Relaxed structures: amorphous Si74Ca14Mg7Al5 oxide

A learned potential made each cell by melting and quenching, and DFT then relaxed it at 0 K.

A cell of the glass, with its volume free (Al2Ca5Mg2O64Si27), relaxed in r2SCAN+rVV10:
100
Lattice="11.1284 0 0 0 11.1284 0 0 0 11.1284" pbc="T T T"
Si 7.761 7.85 0.026
O 10.569 2.307 0.338
Si 10.458 3.952 0.269
Si 1.621 5.857 0.269
O 0.497 7.073 0.345
O 3.779 2.963 0.421
O 9.295 0.051 0.465
O 6.145 4.472 0.482
O 0.794 4.528 0.762
Mg 4.96 6.26 0.762
O 6.398 7.568 0.764
O 9.087 4.329 0.919
O 2.999 6.297 0.906
O 9.093 8.046 0.961
Si 9.702 1.358 1.314
Si 10.49 7.421 1.434
Mg 7.499 3.668 1.61
O 2.104 1.681 1.745
Si 3.647 2.257 1.875
O 8.427 1.944 2.107
O 10.141 6.073 2.235
O 4.649 1.168 2.425
O 10.74 0.897 2.55
O 11.056 8.378 2.624
Si 1.23 0.85 2.783
O 3.761 3.6 2.858
O 1.725 10.449 2.935
O 4.672 6.096 3.258
O 6.414 4.077 3.456
O 0.354 4.33 3.618
Si 4.818 4.481 3.655
Si 10.242 5.403 3.652
O 3.47 8.532 3.78
O 8.89 4.571 3.986
Ca 5.202 10.96 4.08
O 1.459 1.729 4.181
Si 10.811 8.198 4.217
Si 2.222 9.548 4.202
Ca 8.81 1.398 4.271
Si 3.947 7.095 4.372
O 7.51 10.726 4.407
Si 0.867 3.197 4.623
O 10.483 6.658 4.673
O 9.663 9.239 4.662
Si 7.499 4.258 4.753
O 1.068 8.673 4.891
O 2.708 6.261 5.041
O 7.341 8.068 4.97
Si 8.13 9.463 5.152
O 2.785 10.618 5.217
O 4.512 4.41 5.26
O 10.624 2.79 5.414
O 7.587 2.898 5.57
O 2.039 3.735 5.567
O 7.007 5.536 5.58
O 4.978 7.267 5.619
O 4.347 1.436 5.857
Si 3.089 4.91 5.873
Si 6.556 7.043 5.939
Al 2.617 0.903 6.205
O 5.451 10.111 6.279
O 9.712 0.692 6.479
Si 10.747 1.931 6.801
O 8.332 9.672 6.803
Si 4.996 0.365 6.934
O 1.125 1.449 6.955
O 3.146 5.146 7.482
O 6.873 7.222 7.511
Si 9.542 10.527 7.47
O 9.282 5.398 7.636
O 10.957 9.818 7.631
O 3.455 0.191 7.681
O 0.713 4.431 7.744
Ca 7.298 2.596 7.841
O 9.9 2.786 7.907
O 6.111 0.769 8.001
Si 10.31 4.371 8.286
Ca 6.458 9.527 8.411
Al 7.895 6.078 8.482
Si 2.092 4.495 8.596
O 1.414 7.975 8.694
O 7.095 4.575 8.948
O 8.975 11.061 8.907
Ca 3.45 7.297 8.995
Si 0.646 9.297 8.99
O 2.618 3.054 9.107
Si 3.293 10.695 9.22
O 4.273 9.429 9.267
O 5.21 3.095 9.447
O 1.711 10.47 9.458
O 1.983 5.55 9.792
O 10.384 4.439 9.855
O 4.915 5.838 9.855
O 8.173 6.923 9.921
Si 3.829 2.447 10.037
Si 5.845 4.543 10.016
O 3.784 0.84 10.103
O 10.556 9.367 10.111
Si 9.202 10.219 10.327
O 7.794 9.384 10.401

A cell of the glass, with its volume free (Al2Ca5Mg3O65Si27), relaxed in r2SCAN+rVV10:
102
Lattice="11.1688 0 0 0 11.1688 0 0 0 11.1688" pbc="T T T"
Si 3.344 10.861 0.002
O 8.777 1.974 0.135
O 6.084 2.359 0.348
O 8.943 9.378 0.443
O 10.156 4.173 0.551
O 9.004 6.585 0.627
O 4.732 10.077 0.602
O 3.505 3.257 0.691
O 4.357 5.857 0.657
Ca 10.818 10.666 0.83
O 0.119 1.75 0.985
Si 9.967 2.617 1.069
O 2.301 0.016 1.18
Si 3.384 4.763 1.317
O 1.871 5.289 1.426
Ca 1.55 7.678 1.959
O 6.163 8.423 2.058
Si 4.726 9.315 2.093
Mg 1.619 1.467 2.239
O 3.48 8.442 2.326
O 11.119 9.118 2.511
O 9.317 2.425 2.562
O 7.079 0.918 2.677
O 3.834 4.53 2.898
O 8.622 8.371 2.901
O 4.606 1.983 3.028
O 9.393 10.909 3.01
Si 8.588 1.12 3.231
O 4.96 10.526 3.159
Si 7.161 7.864 3.26
Si 5.644 0.773 3.419
O 1.358 3.154 3.44
Mg 1.877 4.969 3.418
O 7.299 6.241 3.391
Si 9.817 9.339 3.383
O 6.305 3.864 3.644
Si 4.743 3.46 3.742
O 1.949 6.73 3.993
O 0.807 0.765 4.076
Si 7.19 4.985 4.404
Si 0.855 2.246 4.664
O 6.72 8.526 4.673
O 8.593 1.496 4.801
O 8.554 4.221 4.891
O 5.927 0.946 4.989
O 4.319 7.676 4.967
O 9.866 9.048 4.987
O 4.222 3.496 5.237
Si 2.685 7.558 5.169
Si 9.103 2.837 5.526
O 10.732 2.935 5.46
O 2.123 9.005 5.482
O 6.503 5.489 5.748
Si 5.484 8.465 5.73
O 1.876 2.214 5.931
Ca 1.632 10.915 6.118
O 0.137 7.201 6.251
O 5.161 9.948 6.278
Si 5.522 0.337 6.427
Si 10.239 8.395 6.41
Al 3.476 2.608 6.492
O 2.584 6.542 6.508
O 4.201 1.1 6.933
O 8.753 2.557 7.096
O 5.915 7.653 7.068
Si 6.164 6.07 7.202
O 9.086 7.539 7.22
O 6.843 0.558 7.344
O 10.693 9.711 7.253
Si 1.22 6.677 7.356
Ca 0.624 3.113 7.703
O 4.939 5.21 7.724
O 0.444 0.88 7.864
O 2.929 3.533 7.881
Si 8.041 1.392 8.028
O 0.773 5.337 8.156
O 7.396 5.854 8.227
Si 10.663 10.889 8.415
O 1.288 7.775 8.547
O 9.133 0.323 8.576
Si 8.696 6.725 8.563
Si 3.934 4.48 8.708
O 7.357 2.242 9.211
O 9.596 5.62 9.464
O 4.799 3.484 9.638
O 3.161 5.607 9.6
O 8.535 7.912 9.669
O 0.025 10.163 9.761
Al 1.363 8.869 9.904
Mg 1.132 6.207 9.98
O 5.109 7.622 10.042
O 2.673 10.024 9.991
O 3.997 1.06 10.525
Si 3.871 6.835 10.586
Si 7.451 2.734 10.736
Ca 6.636 8.946 10.836
Si 4.58 2.498 10.894
O 7.705 4.341 10.886
O 2.428 7.563 10.884
O 11.129 7.824 10.877
Si 9.087 5.18 10.991
Si 9.502 8.004 11.06

A cell of the glass, with its volume free (Al2Ca5Mg3O65Si27), relaxed in r2SCAN+rVV10:
102
Lattice="11.147 0 0 0 11.147 0 0 0 11.147" pbc="T T T"
O 7.703 7.742 0.032
O 0.615 3.364 0.105
Ca 9.73 4.228 0.094
O 5.916 2.262 0.15
Si 1.923 2.503 0.237
O 4.965 7.524 0.203
Si 0.526 10.966 0.314
O 1.73 0.873 0.361
Si 8.673 0.906 0.351
O 6.803 4.958 0.352
Mg 6.53 9.293 0.424
Si 3.554 8.119 0.728
O 10.214 0.459 0.79
Ca 4.437 0.704 0.76
O 7.665 10.95 0.898
O 9.854 6.358 1.015
O 8.712 2.343 1.237
O 0.65 9.828 1.411
O 3.907 9.54 1.451
O 2.853 2.622 1.584
O 2.737 7.135 1.747
Ca 0.501 7.623 1.9
Ca 6.646 6.65 1.999
O 6.481 9.06 2.439
O 3.537 4.9 2.46
Mg 10.356 10.565 2.596
Mg 7.206 10.784 2.836
Si 8.862 2.191 2.902
Al 4.782 9.127 2.949
Si 3.099 3.446 2.954
O 5.374 0.3 3.134
O 4.785 7.315 3.082
Si 3.464 6.356 3.207
O 8.866 0.621 3.284
O 9.93 8.79 3.275
O 10.289 2.853 3.367
O 7.505 2.96 3.408
O 4.381 2.759 3.684
O 1.706 3.457 3.834
O 1.959 6.566 3.902
O 2.934 0.777 3.968
O 3.487 9.392 4.08
Si 4.51 1.203 4.164
O 6.833 5.458 4.214
O 0.75 10.045 4.182
Si 0.383 2.777 4.468
Si 7.203 3.899 4.702
Si 10.726 8.952 4.653
Si 1.754 0.056 4.811
O 4.082 5.714 4.778
O 0.649 1.247 4.921
O 0.113 7.528 5.181
Si 5.532 5.498 5.387
Si 1.594 6.916 5.433
O 8.49 3.544 5.576
O 5.16 1.16 5.66
O 5.909 3.896 5.713
Si 3.431 9.281 5.671
O 11.044 3.479 5.848
O 9.968 9.633 5.892
O 2.539 8.009 6.124
O 4.934 9.123 6.134
O 2.495 10.589 6.122
O 1.536 5.707 6.497
O 5.905 6.432 6.644
O 7.681 8.71 6.624
Si 9.657 3.573 6.662
Al 6.092 8.15 6.914
Si 9.166 8.896 7.088
Si 5.44 1.306 7.26
O 9.505 4.982 7.386
O 9.854 7.479 7.529
O 6.958 1.761 7.674
O 9.436 2.462 7.825
O 4.373 2.33 7.918
O 5.317 11.014 7.922
Si 1.894 5.637 8.073
Si 10.073 6.12 8.325
O 2.722 4.303 8.367
O 9.508 9.783 8.414
O 2.826 6.849 8.624
O 5.834 8.463 8.639
O 0.881 8.605 8.559
Si 8.109 2.161 8.731
O 3.419 9.475 8.655
O 0.431 5.728 8.822
Si 3.838 3.35 9.039
Si 4.99 9.839 8.963
Si 2.386 8.342 9.115
Si 10.782 9.335 9.307
O 7.67 3.472 9.615
O 5.101 4.219 9.648
O 9.151 6.125 9.684
Ca 6.053 6.469 9.782
O 8.592 1.129 9.9
O 0.312 10.652 9.907
O 3.076 2.544 10.214
O 5.314 10.336 10.438
O 10.256 8.379 10.526
Si 6.346 3.643 10.684
O 2.383 8.334 10.733
Si 9.196 7.211 10.966

A cell of the glass, with its volume free (Al2Ca5Mg2O64Si27), relaxed in r2SCAN+rVV10:
100
Lattice="11.0893 0 0 0 11.0893 0 0 0 11.0893" pbc="T T T"
O 10.761 8.201 0.179
O 3.45 7.171 0.318
O 6.674 4.674 0.378
O 4.785 0.171 0.62
O 2.84 4.693 0.617
Si 6.011 3.231 0.779
O 2.761 2.102 0.925
O 9.479 0.209 0.968
O 7.24 2.26 1.134
O 9.27 6.207 1.133
O 7.173 10.379 1.12
Si 0.008 0.412 1.29
Si 10.037 7.58 1.488
Si 3.195 3.514 1.631
O 5.022 8.834 1.592
Si 5.616 10.34 1.635
Mg 7.506 5.732 1.742
Si 3.666 7.935 1.725
O 4.799 3.446 1.904
O 8.858 8.647 1.922
Si 8.588 10.223 1.903
O 0.22 1.766 2.147
O 2.388 8.861 2.059
O 0.217 10.187 2.117
O 0.065 7.679 2.679
Ca 8.779 2.607 2.829
O 2.133 3.639 2.841
Si 1.002 9.015 2.897
O 3.837 6.945 3.021
O 5.685 10.882 3.139
O 7.93 4.7 3.279
Si 0.942 2.654 3.389
O 8.7 10.807 3.428
O 10.75 3.401 3.979
O 7.227 1.918 4.097
Si 6.194 0.765 4.334
O 1.771 1.682 4.394
O 1.147 9.63 4.353
Si 3.425 7.421 4.543
Si 7.877 5.334 4.732
O 3.741 8.987 4.759
O 6.537 6.213 4.924
O 1.837 7.058 4.857
O 4.811 1.312 4.971
O 9.197 6.277 4.977
Si 8.498 10.458 5.027
O 5.027 4.07 5.087
O 8.54 8.863 5.163
Al 2.416 9.853 5.505
O 6.954 10.858 5.495
O 4.102 6.515 5.673
Si 5.325 5.521 5.789
Si 4.834 2.664 5.868
Si 9.225 7.62 5.919
O 9.584 0.163 5.956
Si 2.022 1.82 6.02
Ca 10.562 4.171 6.033
O 8.004 4.302 5.994
O 10.755 8 6.092
Si 1.171 7.497 6.286
O 2.281 0.245 6.449
O 3.369 2.631 6.53
O 0.806 2.613 6.638
O 6.128 2.467 6.871
O 2.042 8.726 6.878
O 8.864 2.432 7.171
Si 7.47 3.321 7.208
O 0.985 6.106 7.172
O 5.713 5.259 7.291
O 8.523 7.238 7.304
Si 9.399 0.9 7.42
Mg 6.578 10.578 7.722
O 6.479 8.741 8.074
O 8.326 0.126 8.284
O 10.748 1.186 8.347
O 10.918 4.233 8.529
Ca 1.602 10.45 8.461
Si 7.617 7.792 8.588
O 7.323 3.894 8.722
Si 0.619 5.688 8.705
O 0.096 9.087 8.825
Al 6.032 5.21 8.991
Si 10.912 2.659 9.155
O 5.834 0.386 9.255
O 10.462 6.541 9.316
O 7.188 6.455 9.409
O 1.894 5.851 9.638
O 8.705 8.479 9.624
O 4.493 5.364 9.735
Si 10.294 8.171 9.713
O 3.214 0.835 9.774
O 1.327 2.651 9.782
O 9.699 2.71 10.205
Ca 8.849 4.915 10.187
Si 4.804 0.974 10.286
Ca 7.97 1.076 10.369
O 5.202 2.535 10.587
Si 3.231 5.775 10.583
Si 2.073 1.568 10.693
O 0.938 0.435 11.041

A cell of the glass, with its volume free (Al2Ca5Mg3O65Si27), relaxed in r2SCAN+rVV10:
102
Lattice="11.1884 0 0 0 11.1884 0 0 0 11.1884" pbc="T T T"
Si 10.496 8.577 0.008
Si 9.894 3.135 0.109
Si 3.448 2.656 0.269
O 2.622 6.714 0.369
O 3.311 9.239 0.42
O 8.43 3.792 0.532
O 8.975 8.628 0.678
Si 10.919 5.76 0.857
O 0.337 9.377 1.014
Si 8.5 10.177 1.084
O 10.533 2.15 1.152
Si 3.212 7.875 1.342
Al 5.293 5.785 1.595
O 7.012 5.854 1.582
Si 8.264 4.875 1.723
O 9.537 5.874 1.694
O 6.995 10.085 1.724
O 3.343 2.288 1.873
O 4.639 7.39 1.886
O 0.85 5.804 2.034
O 9.419 10.789 2.195
Mg 10.723 0.892 2.472
O 4.765 4.454 2.51
O 2.144 8.2 2.536
Si 0.796 9.097 2.556
Si 3.705 3.426 3.081
O 8.377 3.981 3.101
Ca 4.207 0.463 3.328
Si 6.954 10.146 3.348
O 1.308 10.49 3.348
O 11.051 3.829 3.362
Si 0.98 5.011 3.441
O 10.713 8.489 3.379
O 2.368 4.207 3.493
O 5.497 9.509 3.642
O 6.709 0.524 3.868
Si 9.632 3.423 3.938
O 9.751 1.756 4.075
O 8.095 9.266 4.063
O 4.21 2.437 4.237
Si 9.661 9.059 4.513
O 0.806 5.822 4.817
O 4.475 7.398 4.906
O 3.492 9.976 4.877
O 10.237 10.543 4.9
Si 4.817 8.981 5.045
Si 1.86 10.21 4.984
Si 9.746 0.776 5.438
Si 6.815 1.207 5.4
O 7.068 2.84 5.416
O 9.495 3.937 5.46
O 1.83 0.531 5.579
O 9.597 8.036 5.75
O 1.163 9.004 5.662
O 8.23 0.59 5.947
Mg 0.265 7.36 5.937
O 3.561 5.104 6.102
O 5.562 0.886 6.303
Si 8.17 3.651 6.338
Si 4.224 6.539 6.275
O 5.806 9.212 6.281
Ca 4.243 2.924 6.43
Mg 1.63 4.884 6.377
O 10.775 1.404 6.493
O 1.803 2.98 6.543
Si 1.194 1.524 6.722
O 7.636 5.077 6.808
Ca 7.62 7.858 7.009
O 5.628 6.398 7.08
O 3.331 7.553 7.173
O 1.019 6.469 7.541
O 8.589 2.764 7.584
Si 6.521 5.374 8.001
Ca 5.737 10.538 8.129
O 1.601 0.963 8.199
Si 2.295 7.068 8.329
O 5.758 4 8.369
O 9.207 0.302 8.483
O 4.143 1.823 8.537
Si 8.554 1.758 8.84
O 7.75 9.298 8.76
O 7.275 6.318 9.02
O 2.982 5.806 9.136
Si 2.887 0.993 9.173
O 6.968 1.525 9.173
O 2.234 8.352 9.334
O 3.477 10.676 9.317
Al 5.572 2.563 9.371
Si 8.915 10.196 9.41
O 4.988 8.685 9.612
O 10.288 9.346 9.774
O 9.551 2.446 9.884
Si 3.512 9.172 9.973
Ca 6.631 7.57 10.65
O 2.54 1.561 10.651
Si 3.373 5.568 10.686
O 8.391 10.874 10.821
O 4.983 2.589 10.995
O 4.952 5.698 11.02
O 10.894 4.445 11.111
O 10.999 7.061 11.066
O 2.821 4.123 11.178

A cell of the glass, with its volume free (Al2Ca5Mg2O64Si27), relaxed in r2SCAN+rVV10:
100
Lattice="11.3474 0 0 0 11.3474 0 0 0 11.3474" pbc="T T T"
O 8.046 3.81 0.164
Si 4.526 2.737 0.315
O 3.178 10.287 0.305
O 8.325 1.156 0.397
Si 9.06 11.072 0.589
O 7.986 9.902 0.704
Si 9.101 5.005 0.794
O 10.522 4.25 0.869
O 5.98 2.416 1.019
Si 7.558 2.418 1.027
Si 0.587 5.043 1.222
Si 1.878 2.479 1.306
O 3.446 2.193 1.428
O 7.008 7.584 1.464
O 5.505 9.762 1.483
Si 3.924 10.028 1.669
O 0.94 1.235 1.802
Si 6.964 9.171 1.779
O 1.454 3.892 1.993
O 9.957 11.155 1.967
O 0.109 6.266 2.184
O 8.537 5.255 2.343
Si 0.126 0.043 2.501
O 8.133 2.671 2.516
O 3.183 8.749 2.456
O 0.816 9.926 2.493
O 3.892 11.208 2.841
Mg 8.033 7.206 3.131
O 7.603 9.306 3.243
Si 8.078 4.03 3.41
Si 1.908 9.053 3.394
Si 11.233 6.82 3.698
O 9.873 7.673 3.765
O 6.623 4.398 3.91
O 1.182 7.764 4.003
O 11.201 0.396 4.093
Si 3.318 11.336 4.326
O 2.346 1.302 4.44
Ca 9.352 9.847 4.357
O 9.213 3.909 4.542
O 2.359 10.038 4.614
O 11.286 5.527 4.68
O 0.291 2.879 4.832
O 7.152 6.862 4.907
Si 0.827 1.384 4.996
Si 10.676 4.134 5.198
Al 6.053 5.437 5.175
O 4.368 5.925 5.339
O 4.43 0.076 5.502
O 8.266 9.139 6.195
Si 7.693 7.624 6.251
O 0.79 0.775 6.495
O 6.456 4.703 6.694
Si 3.586 6.342 6.654
O 10.558 4.111 6.789
O 8.995 6.756 6.774
O 0.207 7.77 6.782
O 3.035 7.916 6.782
O 2.065 5.791 7.127
Si 4.474 11.131 7.088
O 6.439 7.531 7.294
Si 1.626 7.376 7.495
O 5.215 9.783 7.473
Si 10.224 7.333 7.65
O 2.935 10.892 7.653
Si 1.564 0.382 7.853
O 5.159 0.984 7.881
O 4.427 5.905 8.001
Si 5.669 4.839 8.069
Mg 8.59 9.771 8.086
O 9.447 0.08 8.21
Si 10.611 4.463 8.343
O 4.781 3.501 8.405
Si 5.889 8.634 8.404
O 10.76 6.066 8.557
O 1.949 1.732 8.652
O 9.884 8.433 8.746
O 0.638 10.817 8.836
Si 5.353 2.103 9.027
O 0.652 3.922 9.017
O 9.346 3.917 9.097
O 1.647 7.687 9.08
O 7.19 9.126 9.195
Si 10.52 0.113 9.344
O 6.704 5.162 9.303
O 6.901 2.345 9.396
O 4.899 8.053 9.524
Si 0.919 2.469 9.668
Al 7.768 3.798 9.67
Ca 3.107 9.377 9.703
O 10.917 1.624 9.824
Ca 2.862 5.249 9.839
O 4.505 1.718 10.354
Ca 11.078 7.377 10.497
Ca 7.001 7.232 10.61
O 10.096 10.705 10.743
O 1.618 2.721 11.069
O 4.266 4.232 11.21
O 9.079 6.288 11.218
O 1.192 5.751 11.276
